Relaxed surfaces of Mg6VO8 (Fm-3m)

Miller indices refer to the conventional cell with roughly a = 8.5 Å. A slab's termination, or an adsorbate's site, needn't be the most stable one. Unless it was free, the lattice is the bulk crystal's, which may come from another functional.

A (311) slab with NH3 added as an adsorbate (H3Mg36NO48V6, net moment 6 μB), relaxed in r2SCAN+U with the first 27 atoms held:
94
Lattice="5.9256 0 0 0 19.6953 0 0 0 22.1761" pbc="T T F"
O 5.766 14.513 6.222
O 2.892 3.986 6.26
Mg 5.877 16.85 6.32
Mg 1.678 2.62 6.365
Mg 4.748 12.779 6.375
O 0.092 3.61 6.728
O 1.546 8.771 6.706
O 4.424 8.897 6.698
O 1.258 18.29 6.69
O 3.081 13.645 6.801
O 4.519 18.199 6.778
Mg 4.407 4.776 7.106
Mg 1.512 5.025 7.216
V 2.949 9.672 7.183
Mg 2.946 19.386 7.25
Mg 0.073 9.95 7.34
Mg 1.472 14.611 7.36
V 5.877 19.547 7.358
O 1.454 1.06 7.592
Mg 4.333 14.954 7.561
O 4.579 0.983 7.691
O 4.502 11.313 7.694
O 5.905 6.226 7.911
O 2.948 6.261 7.926
O 1.673 11.086 7.874
O 2.861 16.101 8.192
O 5.875 16.17 8.19
Mg 4.416 7.53 8.378
Mg 1.487 7.561 8.405
Mg 5.802 2.746 8.469
Mg 2.944 12.469 8.452
Mg 1.436 17.427 8.746
Mg 4.404 17.468 8.758
O 3.039 9.061 8.984
O 0.001 18.872 9.103
O 1.346 4.096 9.165
O 4.565 4.147 9.185
O 0.035 9.002 9.2
O 2.937 18.778 9.247
O 1.587 14.007 9.351
O 4.34 14.007 9.364
Mg 2.96 5.379 9.73
V 5.915 5.381 9.732
Mg 4.491 10.324 9.677
Mg 1.507 0.501 9.819
Mg 1.565 10.245 9.757
Mg 4.417 0.43 9.9
V 2.913 15.218 9.959
Mg 5.91 15.213 9.974
O 5.895 1.769 10.311
O 1.289 6.588 10.259
O 4.516 6.638 10.301
O 2.995 11.635 10.443
O 2.983 1.726 10.542
O 4.259 16.397 10.528
O 0.052 11.574 10.575
O 1.521 16.474 10.576
Mg 1.486 3.216 10.99
Mg 5.816 7.962 11.021
Mg 4.411 3.24 11.114
Mg 4.436 12.949 11.099
Mg 1.5 12.956 11.142
Mg 2.782 18.004 11.301
O 2.946 4.496 11.535
O 5.905 4.511 11.541
O 2.914 14.329 11.731
O 4.624 9.589 11.776
O 1.584 19.467 11.766
O 1.485 9.505 11.885
O 5.919 14.281 11.89
O 4.369 19.276 11.869
Mg 0.014 0.928 12.218
V 5.917 10.701 12.217
Mg 4.374 5.959 12.335
Mg 3.001 10.805 12.333
V 2.884 1.204 12.376
Mg 1.494 5.612 12.351
Mg 4.374 15.541 12.415
Mg 1.48 15.821 12.493
O 1.491 2.126 12.818
O 0.088 7.048 12.767
O 4.369 1.965 12.866
O 4.555 11.942 12.911
O 1.331 11.849 12.982
O 3.058 16.887 13.012
Mg 1.655 8.015 13.187
O 2.876 6.665 13.293
Mg 4.564 18.026 13.3
O 5.827 16.59 13.492
Mg 5.92 13.116 13.65
H 5.836 15.923 14.277
N 5.886 14.487 15.11
H 0.762 14.547 15.731
H 5.089 14.484 15.74

A (311) slab with NH3 added as an adsorbate (H3Mg36NO48V6, net moment 6 μB), relaxed in r2SCAN+U with the first 27 atoms held:
94
Lattice="5.9256 0 0 0 19.6953 0 0 0 22.1761" pbc="T T F"
O 5.766 14.513 6.222
O 2.892 3.986 6.26
Mg 5.877 16.85 6.32
Mg 1.678 2.62 6.365
Mg 4.748 12.779 6.375
O 0.092 3.61 6.728
O 1.546 8.771 6.706
O 4.424 8.897 6.698
O 1.258 18.29 6.69
O 3.081 13.645 6.801
O 4.519 18.199 6.778
Mg 4.407 4.776 7.106
Mg 1.512 5.025 7.216
V 2.949 9.672 7.183
Mg 2.946 19.386 7.25
Mg 0.073 9.95 7.34
Mg 1.472 14.611 7.36
V 5.877 19.547 7.358
O 1.454 1.06 7.592
Mg 4.333 14.954 7.561
O 4.579 0.983 7.691
O 4.502 11.313 7.694
O 5.905 6.226 7.911
O 2.948 6.261 7.926
O 1.673 11.086 7.874
O 2.861 16.101 8.192
O 5.875 16.17 8.19
Mg 4.415 7.527 8.379
Mg 1.487 7.558 8.406
Mg 2.944 12.475 8.449
Mg 5.803 2.742 8.468
Mg 1.437 17.427 8.748
Mg 4.403 17.467 8.754
O 3.039 9.061 8.985
O 0.002 18.872 9.102
O 1.347 4.095 9.166
O 4.567 4.148 9.186
O 0.035 9.003 9.204
O 2.941 18.779 9.247
O 1.588 14.003 9.346
O 4.337 14.001 9.358
Mg 2.958 5.378 9.731
V 5.915 5.376 9.732
Mg 4.49 10.325 9.673
Mg 1.51 0.5 9.821
Mg 1.566 10.245 9.753
Mg 4.422 0.427 9.906
V 2.912 15.224 9.969
Mg 5.91 15.206 9.973
O 5.899 1.769 10.31
O 1.288 6.589 10.262
O 4.512 6.639 10.304
O 2.996 11.629 10.447
O 2.986 1.726 10.544
O 4.258 16.392 10.519
O 0.053 11.562 10.584
O 1.518 16.474 10.57
Mg 1.489 3.21 10.991
Mg 5.814 7.953 11.017
Mg 4.413 3.234 11.118
Mg 4.431 12.949 11.09
Mg 1.504 12.96 11.127
Mg 2.8 18.018 11.309
O 2.947 4.495 11.536
O 5.905 4.51 11.545
O 2.915 14.324 11.726
O 4.618 9.589 11.788
O 1.587 19.467 11.762
O 1.488 9.508 11.892
O 5.908 14.245 11.872
O 4.382 19.274 11.876
Mg 0.016 0.924 12.224
V 5.921 10.683 12.22
Mg 4.375 5.952 12.333
Mg 3.003 10.811 12.337
V 2.89 1.198 12.378
Mg 1.494 5.603 12.355
Mg 4.364 15.553 12.421
Mg 1.424 15.925 12.511
O 1.495 2.121 12.821
O 0.089 7.049 12.769
O 4.373 1.97 12.863
O 4.555 11.938 12.932
O 1.339 11.846 13.001
O 3.045 16.913 13
Mg 1.663 8.006 13.177
O 2.878 6.653 13.304
Mg 4.642 17.966 13.277
O 5.774 16.464 13.524
Mg 0.005 13.128 13.568
H 5.852 15.384 14.681
N 5.922 14.434 15.209
H 0.827 14.462 15.791
H 5.14 14.371 15.851

A (311) slab with OH added as an adsorbate (HMg36O49V6, net moment 5 μB), relaxed in r2SCAN+U with the first 27 atoms held:
92
Lattice="5.9256 0 0 0 19.6953 0 0 0 22.1761" pbc="T T F"
O 5.766 14.513 6.222
O 2.892 3.986 6.26
Mg 5.877 16.85 6.32
Mg 1.678 2.62 6.365
Mg 4.748 12.779 6.375
O 0.092 3.61 6.728
O 1.546 8.771 6.706
O 4.424 8.897 6.698
O 1.258 18.29 6.69
O 3.081 13.645 6.801
O 4.519 18.199 6.778
Mg 4.407 4.776 7.106
Mg 1.512 5.025 7.216
V 2.949 9.672 7.183
Mg 2.946 19.386 7.25
Mg 0.073 9.95 7.34
Mg 1.472 14.611 7.36
V 5.877 19.547 7.358
O 1.454 1.06 7.592
Mg 4.333 14.954 7.561
O 4.579 0.983 7.691
O 4.502 11.313 7.694
O 5.905 6.226 7.911
O 2.948 6.261 7.926
O 1.673 11.086 7.874
O 2.861 16.101 8.192
O 5.875 16.17 8.19
Mg 4.415 7.525 8.382
Mg 1.489 7.559 8.413
Mg 2.942 12.485 8.447
Mg 5.812 2.723 8.463
Mg 1.436 17.42 8.738
Mg 4.4 17.46 8.741
O 3.04 9.059 8.99
O 0.01 18.876 9.1
O 1.358 4.08 9.167
O 4.575 4.129 9.188
O 0.037 9.007 9.225
O 2.947 18.781 9.231
O 1.574 13.996 9.331
O 4.336 14.004 9.342
Mg 2.966 5.364 9.73
V 5.923 5.357 9.735
Mg 4.49 10.338 9.682
Mg 1.546 0.496 9.814
Mg 1.571 10.26 9.758
Mg 4.431 0.408 9.929
V 2.895 15.215 9.977
Mg 5.89 15.224 9.977
O 0.011 1.748 10.336
O 1.29 6.576 10.267
O 4.516 6.62 10.307
O 3.001 11.623 10.451
O 4.221 16.409 10.513
O 1.487 16.478 10.548
O 3.001 1.684 10.627
O 0.058 11.575 10.603
Mg 1.524 3.168 10.988
Mg 5.795 7.953 11.026
Mg 4.416 3.199 11.104
Mg 1.511 12.988 11.112
Mg 4.431 12.975 11.07
Mg 2.859 17.963 11.254
O 0 4.475 11.548
O 2.955 4.471 11.538
O 2.953 14.272 11.667
O 1.663 19.454 11.744
O 4.622 9.625 11.827
O 5.897 14.316 11.858
O 4.391 19.237 11.853
O 1.498 9.55 11.968
Mg 0.03 0.816 12.215
V 0.004 10.711 12.248
Mg 1.503 5.612 12.325
Mg 4.384 5.93 12.337
Mg 3.006 10.87 12.37
V 2.943 1.036 12.528
Mg 4.201 15.622 12.47
Mg 1.13 16.187 12.54
O 4.376 1.963 12.772
O 0.094 7.043 12.764
O 1.603 1.995 12.907
O 1.337 11.925 13.019
O 4.569 11.993 12.957
O 2.832 16.916 12.964
Mg 1.662 8.005 13.202
O 2.883 6.652 13.282
Mg 0.005 13.235 13.465
O 5.504 16.537 13.587
Mg 4.262 18.054 13.571
O 3.235 19.671 14.18
H 2.447 19.575 14.721

A (311) slab with OH added as an adsorbate (HMg36O49V6, net moment 5 μB), relaxed in r2SCAN+U with the first 27 atoms held:
92
Lattice="5.9256 0 0 0 19.6953 0 0 0 22.1761" pbc="T T F"
O 5.766 14.513 6.222
O 2.892 3.986 6.26
Mg 5.877 16.85 6.32
Mg 1.678 2.62 6.365
Mg 4.748 12.779 6.375
O 0.092 3.61 6.728
O 1.546 8.771 6.706
O 4.424 8.897 6.698
O 1.258 18.29 6.69
O 3.081 13.645 6.801
O 4.519 18.199 6.778
Mg 4.407 4.776 7.106
Mg 1.512 5.025 7.216
V 2.949 9.672 7.183
Mg 2.946 19.386 7.25
Mg 0.073 9.95 7.34
Mg 1.472 14.611 7.36
V 5.877 19.547 7.358
O 1.454 1.06 7.592
Mg 4.333 14.954 7.561
O 4.579 0.983 7.691
O 4.502 11.313 7.694
O 5.905 6.226 7.911
O 2.948 6.261 7.926
O 1.673 11.086 7.874
O 2.861 16.101 8.192
O 5.875 16.17 8.19
Mg 4.415 7.525 8.381
Mg 1.489 7.559 8.412
Mg 2.942 12.484 8.446
Mg 5.812 2.723 8.463
Mg 1.436 17.42 8.739
Mg 4.4 17.459 8.74
O 3.04 9.059 8.99
O 0.01 18.875 9.101
O 1.359 4.08 9.167
O 4.575 4.129 9.187
O 0.037 9.007 9.226
O 2.949 18.781 9.232
O 1.574 13.996 9.33
O 4.336 14.005 9.341
Mg 2.967 5.364 9.729
V 5.924 5.357 9.734
Mg 4.489 10.338 9.682
Mg 1.546 0.494 9.815
Mg 1.571 10.26 9.759
Mg 4.433 0.408 9.93
V 2.895 15.214 9.977
Mg 5.89 15.223 9.976
O 0.014 1.747 10.338
O 1.29 6.576 10.267
O 4.517 6.62 10.307
O 3.001 11.622 10.45
O 4.22 16.41 10.514
O 1.485 16.478 10.548
O 3.002 1.685 10.625
O 0.058 11.575 10.603
Mg 1.525 3.168 10.987
Mg 5.795 7.953 11.026
Mg 4.418 3.201 11.101
Mg 1.51 12.988 11.111
Mg 4.432 12.975 11.069
Mg 2.858 17.961 11.256
O 0.002 4.475 11.548
O 2.955 4.471 11.538
O 2.954 14.268 11.665
O 1.664 19.455 11.74
O 4.623 9.625 11.829
O 5.897 14.316 11.856
O 4.383 19.239 11.864
O 1.499 9.552 11.968
Mg 0.033 0.813 12.225
V 0.004 10.712 12.25
Mg 1.504 5.613 12.323
Mg 4.385 5.93 12.336
Mg 3.006 10.871 12.37
V 2.953 1.034 12.523
Mg 4.195 15.618 12.469
Mg 1.121 16.193 12.541
O 4.38 1.975 12.761
O 0.095 7.043 12.763
O 1.612 1.983 12.925
O 1.336 11.926 13.021
O 4.569 11.995 12.958
O 2.826 16.91 12.962
Mg 1.665 8.005 13.199
O 2.884 6.65 13.283
Mg 0.004 13.239 13.464
O 5.494 16.528 13.594
Mg 4.247 18.045 13.588
O 3.265 19.673 14.185
H 2.581 0.069 14.85

A (311) slab with O added as an adsorbate (Mg36O49V6, net moment 4 μB), relaxed in r2SCAN+U with the first 27 atoms held:
91
Lattice="5.9256 0 0 0 19.6953 0 0 0 22.1761" pbc="T T F"
O 5.766 14.513 6.222
O 2.892 3.986 6.26
Mg 5.877 16.85 6.32
Mg 1.678 2.62 6.365
Mg 4.748 12.779 6.375
O 0.092 3.61 6.728
O 1.546 8.771 6.706
O 4.424 8.897 6.698
O 1.258 18.29 6.69
O 3.081 13.645 6.801
O 4.519 18.199 6.778
Mg 4.407 4.776 7.106
Mg 1.512 5.025 7.216
V 2.949 9.672 7.183
Mg 2.946 19.386 7.25
Mg 0.073 9.95 7.34
Mg 1.472 14.611 7.36
V 5.877 19.547 7.358
O 1.454 1.06 7.592
Mg 4.333 14.954 7.561
O 4.579 0.983 7.691
O 4.502 11.313 7.694
O 5.905 6.226 7.911
O 2.948 6.261 7.926
O 1.673 11.086 7.874
O 2.861 16.101 8.192
O 5.875 16.17 8.19
Mg 4.43 7.555 8.345
Mg 5.713 2.652 8.426
Mg 1.487 7.582 8.395
Mg 2.941 12.494 8.444
Mg 1.436 17.414 8.772
Mg 4.401 17.458 8.758
O 3.034 9.034 8.985
O 4.574 4.173 9.147
O 0.002 18.881 9.108
O 1.291 4.172 9.167
O 0.023 8.967 9.2
O 1.609 13.992 9.293
O 4.307 13.987 9.309
O 2.942 18.76 9.256
Mg 2.982 5.393 9.721
Mg 4.483 10.326 9.697
V 0.014 5.345 9.765
Mg 1.559 10.245 9.775
Mg 1.544 0.493 9.858
Mg 5.909 15.189 9.946
Mg 4.385 0.403 9.992
V 2.918 15.216 9.98
O 1.282 6.572 10.233
O 5.906 1.776 10.306
O 4.586 6.581 10.278
O 2.99 11.609 10.438
O 2.98 1.74 10.476
O 4.252 16.389 10.531
O 0.05 11.505 10.558
O 1.517 16.447 10.611
Mg 1.55 3.095 10.97
Mg 1.479 12.951 11.049
Mg 4.424 12.958 11.038
Mg 4.357 3.132 11.061
Mg 5.817 8.013 11.058
Mg 2.827 17.933 11.301
O 5.91 4.52 11.434
O 2.952 4.504 11.493
O 5.905 14.152 11.604
O 2.919 14.304 11.709
O 4.625 9.595 11.835
O 1.645 19.483 11.787
O 1.469 9.505 11.918
O 4.354 19.248 11.959
Mg 0 0.873 12.277
V 5.891 10.782 12.267
Mg 1.521 5.572 12.378
Mg 4.368 5.936 12.359
Mg 2.984 10.85 12.355
Mg 4.432 15.543 12.513
Mg 1.485 15.676 12.602
V 2.866 1.078 12.715
O 0.104 6.977 12.744
O 4.335 2.041 12.753
O 1.517 2.154 12.796
O 4.556 12.01 12.92
O 1.291 11.908 12.99
O 3.038 16.827 13.04
Mg 1.648 8.013 13.187
O 2.874 6.654 13.281
Mg 5.907 13.397 13.493
Mg 3.862 18.367 13.699
O 5.895 15.322 13.832
O 2.938 0.249 14.197

A (311) slab with O2H added as an adsorbate (HMg36O50V6, net moment 5 μB), relaxed in r2SCAN+U with the first 27 atoms held:
93
Lattice="5.9256 0 0 0 19.6953 0 0 0 22.1761" pbc="T T F"
O 5.766 14.513 6.222
O 2.892 3.986 6.26
Mg 5.877 16.85 6.32
Mg 1.678 2.62 6.365
Mg 4.748 12.779 6.375
O 0.092 3.61 6.728
O 1.546 8.771 6.706
O 4.424 8.897 6.698
O 1.258 18.29 6.69
O 3.081 13.645 6.801
O 4.519 18.199 6.778
Mg 4.407 4.776 7.106
Mg 1.512 5.025 7.216
V 2.949 9.672 7.183
Mg 2.946 19.386 7.25
Mg 0.073 9.95 7.34
Mg 1.472 14.611 7.36
V 5.877 19.547 7.358
O 1.454 1.06 7.592
Mg 4.333 14.954 7.561
O 4.579 0.983 7.691
O 4.502 11.313 7.694
O 5.905 6.226 7.911
O 2.948 6.261 7.926
O 1.673 11.086 7.874
O 2.861 16.101 8.192
O 5.875 16.17 8.19
Mg 4.415 7.527 8.381
Mg 1.489 7.561 8.412
Mg 2.942 12.484 8.444
Mg 5.816 2.718 8.463
Mg 1.438 17.42 8.743
Mg 4.399 17.46 8.744
O 3.038 9.058 8.99
O 0.013 18.872 9.102
O 1.355 4.081 9.168
O 4.575 4.127 9.186
O 0.035 9.004 9.224
O 2.942 18.781 9.241
O 1.576 13.995 9.323
O 4.331 13.998 9.336
Mg 2.965 5.363 9.727
V 5.924 5.362 9.732
Mg 4.487 10.336 9.682
Mg 1.527 0.478 9.841
Mg 1.568 10.257 9.76
Mg 4.449 0.398 9.943
V 2.895 15.214 9.971
Mg 5.893 15.218 9.971
O 1.29 6.578 10.268
O 4.517 6.621 10.306
O 0.015 1.747 10.351
O 2.996 11.621 10.45
O 4.229 16.399 10.508
O 2.991 1.68 10.624
O 0.054 11.563 10.599
O 1.497 16.474 10.556
Mg 1.504 3.171 10.993
Mg 5.796 7.958 11.029
Mg 4.422 3.21 11.088
Mg 1.501 12.981 11.1
Mg 4.427 12.968 11.062
Mg 2.879 17.962 11.275
O 2.95 4.469 11.532
O 5.922 4.484 11.549
O 2.936 14.276 11.671
O 4.618 9.624 11.836
O 5.896 14.28 11.816
O 4.397 19.232 11.822
O 1.677 19.445 11.807
O 1.495 9.551 11.964
Mg 0.014 0.79 12.333
Mg 1.504 5.615 12.319
Mg 4.385 5.931 12.334
V 5.923 10.716 12.254
Mg 3 10.872 12.372
Mg 4.237 15.587 12.445
V 2.949 1.067 12.476
Mg 1.214 16.114 12.545
O 4.362 2.009 12.748
O 0.095 7.044 12.765
O 1.61 2.002 12.919
O 1.325 11.926 13.024
O 4.562 12 12.956
O 2.897 16.907 12.972
Mg 1.667 8.007 13.195
O 2.883 6.648 13.284
Mg 5.921 13.254 13.459
O 5.568 16.409 13.589
Mg 4.384 17.986 13.566
O 3.436 0.058 14.236
O 4.905 0.109 14.453
H 4.96 0.547 15.31

A (311) slab with O2H added as an adsorbate (HMg36O50V6, net moment 5 μB), relaxed in r2SCAN+U with the first 27 atoms held:
93
Lattice="5.9256 0 0 0 19.6953 0 0 0 22.1761" pbc="T T F"
O 5.766 14.513 6.222
O 2.892 3.986 6.26
Mg 5.877 16.85 6.32
Mg 1.678 2.62 6.365
Mg 4.748 12.779 6.375
O 0.092 3.61 6.728
O 1.546 8.771 6.706
O 4.424 8.897 6.698
O 1.258 18.29 6.69
O 3.081 13.645 6.801
O 4.519 18.199 6.778
Mg 4.407 4.776 7.106
Mg 1.512 5.025 7.216
V 2.949 9.672 7.183
Mg 2.946 19.386 7.25
Mg 0.073 9.95 7.34
Mg 1.472 14.611 7.36
V 5.877 19.547 7.358
O 1.454 1.06 7.592
Mg 4.333 14.954 7.561
O 4.579 0.983 7.691
O 4.502 11.313 7.694
O 5.905 6.226 7.911
O 2.948 6.261 7.926
O 1.673 11.086 7.874
O 2.861 16.101 8.192
O 5.875 16.17 8.19
Mg 4.414 7.527 8.381
Mg 1.489 7.561 8.412
Mg 2.942 12.484 8.444
Mg 5.817 2.719 8.464
Mg 1.438 17.42 8.744
Mg 4.399 17.461 8.743
O 3.039 9.058 8.99
O 0.013 18.872 9.102
O 1.355 4.081 9.168
O 4.575 4.127 9.186
O 0.035 9.004 9.224
O 2.942 18.782 9.24
O 1.577 13.995 9.323
O 4.331 13.999 9.336
Mg 2.965 5.363 9.727
V 5.924 5.362 9.732
Mg 4.488 10.336 9.683
Mg 1.527 0.477 9.841
Mg 1.568 10.258 9.76
Mg 4.45 0.399 9.942
V 2.896 15.214 9.971
Mg 5.894 15.218 9.971
O 1.289 6.578 10.268
O 4.516 6.622 10.307
O 0.015 1.746 10.351
O 2.997 11.622 10.45
O 4.229 16.4 10.508
O 2.991 1.68 10.625
O 0.055 11.564 10.599
O 1.498 16.475 10.556
Mg 1.504 3.17 10.995
Mg 5.793 7.958 11.029
Mg 4.422 3.21 11.09
Mg 1.502 12.982 11.101
Mg 4.428 12.969 11.062
Mg 2.881 17.962 11.275
O 2.95 4.469 11.532
O 5.922 4.484 11.549
O 2.938 14.276 11.671
O 4.62 9.625 11.836
O 5.896 14.282 11.817
O 4.395 19.233 11.821
O 1.678 19.444 11.806
O 1.496 9.553 11.965
Mg 0.013 0.787 12.333
Mg 1.504 5.616 12.319
Mg 4.385 5.932 12.334
V 5.924 10.718 12.254
Mg 3 10.874 12.372
Mg 4.237 15.589 12.445
V 2.951 1.065 12.474
Mg 1.213 16.118 12.546
O 4.363 2.011 12.748
O 0.095 7.045 12.765
O 1.609 1.997 12.922
O 1.326 11.928 13.024
O 4.563 12 12.956
O 2.898 16.908 12.974
Mg 1.667 8.008 13.194
O 2.884 6.649 13.284
Mg 5.922 13.255 13.46
O 5.567 16.41 13.59
Mg 4.381 17.985 13.577
O 3.445 0.058 14.234
O 4.912 0.113 14.454
H 4.978 0.66 15.246

A (311) slab with OH added as an adsorbate (HMg36O49V6, net moment 4.8 μB), relaxed in r2SCAN+U with the first 27 atoms held:
92
Lattice="5.9256 0 0 0 19.6953 0 0 0 22.1761" pbc="T T F"
O 5.766 14.513 6.222
O 2.892 3.986 6.26
Mg 5.877 16.85 6.32
Mg 1.678 2.62 6.365
Mg 4.748 12.779 6.375
O 0.092 3.61 6.728
O 1.546 8.771 6.706
O 4.424 8.897 6.698
O 1.258 18.29 6.69
O 3.081 13.645 6.801
O 4.519 18.199 6.778
Mg 4.407 4.776 7.106
Mg 1.512 5.025 7.216
V 2.949 9.672 7.183
Mg 2.946 19.386 7.25
Mg 0.073 9.95 7.34
Mg 1.472 14.611 7.36
V 5.877 19.547 7.358
O 1.454 1.06 7.592
Mg 4.333 14.954 7.561
O 4.579 0.983 7.691
O 4.502 11.313 7.694
O 5.905 6.226 7.911
O 2.948 6.261 7.926
O 1.673 11.086 7.874
O 2.861 16.101 8.192
O 5.875 16.17 8.19
Mg 1.492 7.585 8.4
Mg 4.422 7.557 8.379
Mg 5.821 2.781 8.482
Mg 2.956 12.447 8.452
Mg 1.438 17.392 8.76
Mg 4.387 17.433 8.754
O 3.035 9.057 8.967
O 0.009 18.877 9.112
O 1.357 4.08 9.165
O 4.559 4.126 9.212
O 0.034 8.971 9.172
O 1.573 14.021 9.335
O 2.955 18.814 9.258
O 4.331 14.019 9.369
Mg 2.965 5.394 9.724
V 5.915 5.417 9.739
Mg 4.52 10.329 9.73
Mg 4.455 0.433 9.822
Mg 1.501 0.488 9.759
Mg 1.538 10.255 9.802
V 2.891 15.171 9.984
Mg 5.888 15.215 10.001
O 5.92 1.733 10.348
O 1.294 6.573 10.257
O 4.517 6.641 10.291
O 3.009 11.627 10.415
O 4.23 16.431 10.527
O 2.997 1.743 10.553
O 0.048 11.544 10.604
O 1.504 16.484 10.582
Mg 1.479 3.295 11.001
Mg 5.858 8.004 11.026
Mg 1.49 12.885 11.093
Mg 4.465 12.872 11.085
Mg 4.426 3.346 11.151
Mg 2.839 17.914 11.307
O 0.01 4.499 11.545
O 2.928 4.546 11.574
O 4.624 9.604 11.733
O 2.906 14.319 11.7
O 1.474 9.471 11.812
O 1.685 19.473 11.767
O 5.891 14.258 11.852
O 4.336 19.289 12.025
Mg 0.023 0.89 12.233
V 2.916 1.157 12.239
Mg 1.421 5.742 12.348
Mg 2.995 10.776 12.346
Mg 4.217 6.154 12.373
V 0.018 10.566 12.403
Mg 4.335 15.519 12.441
Mg 1.372 15.891 12.54
O 5.899 7.039 12.743
O 4.335 1.95 12.827
O 1.602 2.041 12.842
O 1.397 11.935 12.886
O 4.546 11.931 12.988
O 2.99 16.891 13.017
O 2.708 6.825 13.326
Mg 4.571 17.874 13.419
Mg 1.365 8.138 13.458
Mg 0.028 13.108 13.455
O 5.727 16.399 13.533
O 0.385 9.719 14.183
H 5.57 9.643 14.788

A (311) slab with OH added as an adsorbate (HMg36O49V6, net moment 5 μB), relaxed in r2SCAN+U with the first 27 atoms held:
92
Lattice="5.9256 0 0 0 19.6953 0 0 0 22.1761" pbc="T T F"
O 5.766 14.513 6.222
O 2.892 3.986 6.26
Mg 5.877 16.85 6.32
Mg 1.678 2.62 6.365
Mg 4.748 12.779 6.375
O 0.092 3.61 6.728
O 1.546 8.771 6.706
O 4.424 8.897 6.698
O 1.258 18.29 6.69
O 3.081 13.645 6.801
O 4.519 18.199 6.778
Mg 4.407 4.776 7.106
Mg 1.512 5.025 7.216
V 2.949 9.672 7.183
Mg 2.946 19.386 7.25
Mg 0.073 9.95 7.34
Mg 1.472 14.611 7.36
V 5.877 19.547 7.358
O 1.454 1.06 7.592
Mg 4.333 14.954 7.561
O 4.579 0.983 7.691
O 4.502 11.313 7.694
O 5.905 6.226 7.911
O 2.948 6.261 7.926
O 1.673 11.086 7.874
O 2.861 16.101 8.192
O 5.875 16.17 8.19
Mg 4.428 7.582 8.329
Mg 5.739 2.697 8.441
Mg 1.499 7.605 8.391
Mg 2.952 12.468 8.457
Mg 1.438 17.404 8.766
Mg 4.391 17.444 8.76
O 3.034 9.035 8.973
O 0.005 18.883 9.105
O 1.294 4.164 9.159
O 4.554 4.162 9.159
O 0.027 8.949 9.166
O 1.583 14.003 9.328
O 2.945 18.792 9.253
O 4.329 13.994 9.355
Mg 2.962 5.387 9.706
V 5.909 5.397 9.747
Mg 4.513 10.33 9.729
Mg 1.516 0.491 9.817
Mg 1.536 10.262 9.798
Mg 4.427 0.401 9.929
V 2.905 15.193 9.984
Mg 5.9 15.195 9.985
O 1.285 6.57 10.229
O 4.582 6.584 10.248
O 5.903 1.792 10.296
O 3.004 11.607 10.421
O 2.99 1.76 10.527
O 4.245 16.397 10.516
O 0.045 11.52 10.605
O 1.512 16.471 10.58
Mg 1.503 3.2 10.987
Mg 5.884 8.024 11.029
Mg 4.395 3.243 11.108
Mg 1.486 12.892 11.083
Mg 4.457 12.874 11.074
Mg 2.798 17.986 11.33
O 5.924 4.534 11.404
O 2.938 4.571 11.53
O 4.624 9.572 11.723
O 2.901 14.31 11.708
O 1.462 9.43 11.81
O 5.884 14.22 11.826
O 1.613 19.496 11.762
O 4.392 19.289 11.923
Mg 0.02 0.928 12.239
Mg 1.438 5.703 12.346
Mg 2.992 10.757 12.333
V 2.899 1.207 12.369
Mg 4.196 6.116 12.407
V 0.01 10.563 12.406
Mg 4.35 15.51 12.432
Mg 1.425 15.89 12.535
O 5.894 6.978 12.714
O 4.377 2.026 12.816
O 1.497 2.159 12.784
O 1.383 11.904 12.883
O 4.546 11.905 12.99
O 3.041 16.909 12.992
O 2.692 6.806 13.327
Mg 4.672 17.889 13.293
Mg 0.023 13.112 13.44
Mg 1.341 8.115 13.456
O 5.763 16.357 13.509
O 0.353 9.678 14.175
H 5.568 9.662 14.817

A (311) slab with O added as an adsorbate (Mg36O49V6, net moment 4 μB), relaxed in r2SCAN+U with the first 27 atoms held:
91
Lattice="5.9256 0 0 0 19.6953 0 0 0 22.1761" pbc="T T F"
O 5.766 14.513 6.222
O 2.892 3.986 6.26
Mg 5.877 16.85 6.32
Mg 1.678 2.62 6.365
Mg 4.748 12.779 6.375
O 0.092 3.61 6.728
O 1.546 8.771 6.706
O 4.424 8.897 6.698
O 1.258 18.29 6.69
O 3.081 13.645 6.801
O 4.519 18.199 6.778
Mg 4.407 4.776 7.106
Mg 1.512 5.025 7.216
V 2.949 9.672 7.183
Mg 2.946 19.386 7.25
Mg 0.073 9.95 7.34
Mg 1.472 14.611 7.36
V 5.877 19.547 7.358
O 1.454 1.06 7.592
Mg 4.333 14.954 7.561
O 4.579 0.983 7.691
O 4.502 11.313 7.694
O 5.905 6.226 7.911
O 2.948 6.261 7.926
O 1.673 11.086 7.874
O 2.861 16.101 8.192
O 5.875 16.17 8.19
Mg 4.426 7.587 8.327
Mg 5.739 2.696 8.442
Mg 1.501 7.61 8.395
Mg 2.955 12.463 8.451
Mg 1.44 17.403 8.767
Mg 4.391 17.442 8.761
O 3.03 9.039 8.976
O 0.006 18.883 9.105
O 1.294 4.167 9.16
O 4.551 4.162 9.159
O 0.023 8.942 9.161
O 1.589 14.002 9.328
O 4.334 13.994 9.349
O 2.946 18.792 9.255
Mg 2.958 5.389 9.705
V 5.904 5.398 9.742
Mg 4.53 10.335 9.741
Mg 1.517 0.49 9.819
Mg 1.509 10.286 9.79
Mg 4.428 0.402 9.93
V 2.907 15.182 9.986
Mg 5.905 15.194 9.983
O 1.28 6.574 10.234
O 4.576 6.585 10.247
O 5.904 1.792 10.297
O 3.013 11.6 10.429
O 2.991 1.763 10.529
O 4.248 16.39 10.517
O 0.056 11.527 10.575
O 1.516 16.466 10.582
Mg 1.502 3.202 10.991
Mg 5.866 8.03 11.022
Mg 4.5 12.851 11.033
Mg 4.393 3.248 11.113
Mg 1.487 12.861 11.075
Mg 2.804 17.984 11.331
O 5.922 4.536 11.4
O 2.935 4.581 11.534
O 4.625 9.569 11.733
O 2.91 14.291 11.711
O 1.403 9.461 11.798
O 5.892 14.208 11.824
O 1.615 19.493 11.764
O 4.396 19.286 11.926
Mg 0.021 0.927 12.24
Mg 1.422 5.722 12.324
Mg 2.994 10.733 12.308
V 2.9 1.205 12.371
Mg 4.172 6.133 12.407
Mg 4.354 15.499 12.428
Mg 1.433 15.89 12.533
V 5.917 10.486 12.588
O 5.873 6.984 12.712
O 4.378 2.026 12.815
O 1.498 2.158 12.784
O 1.411 11.876 12.907
O 4.63 11.857 12.961
O 3.049 16.902 12.991
O 2.663 6.841 13.308
Mg 4.682 17.879 13.29
Mg 0.076 13.12 13.431
Mg 1.289 8.109 13.497
O 5.769 16.342 13.508
O 0.205 9.72 14.05
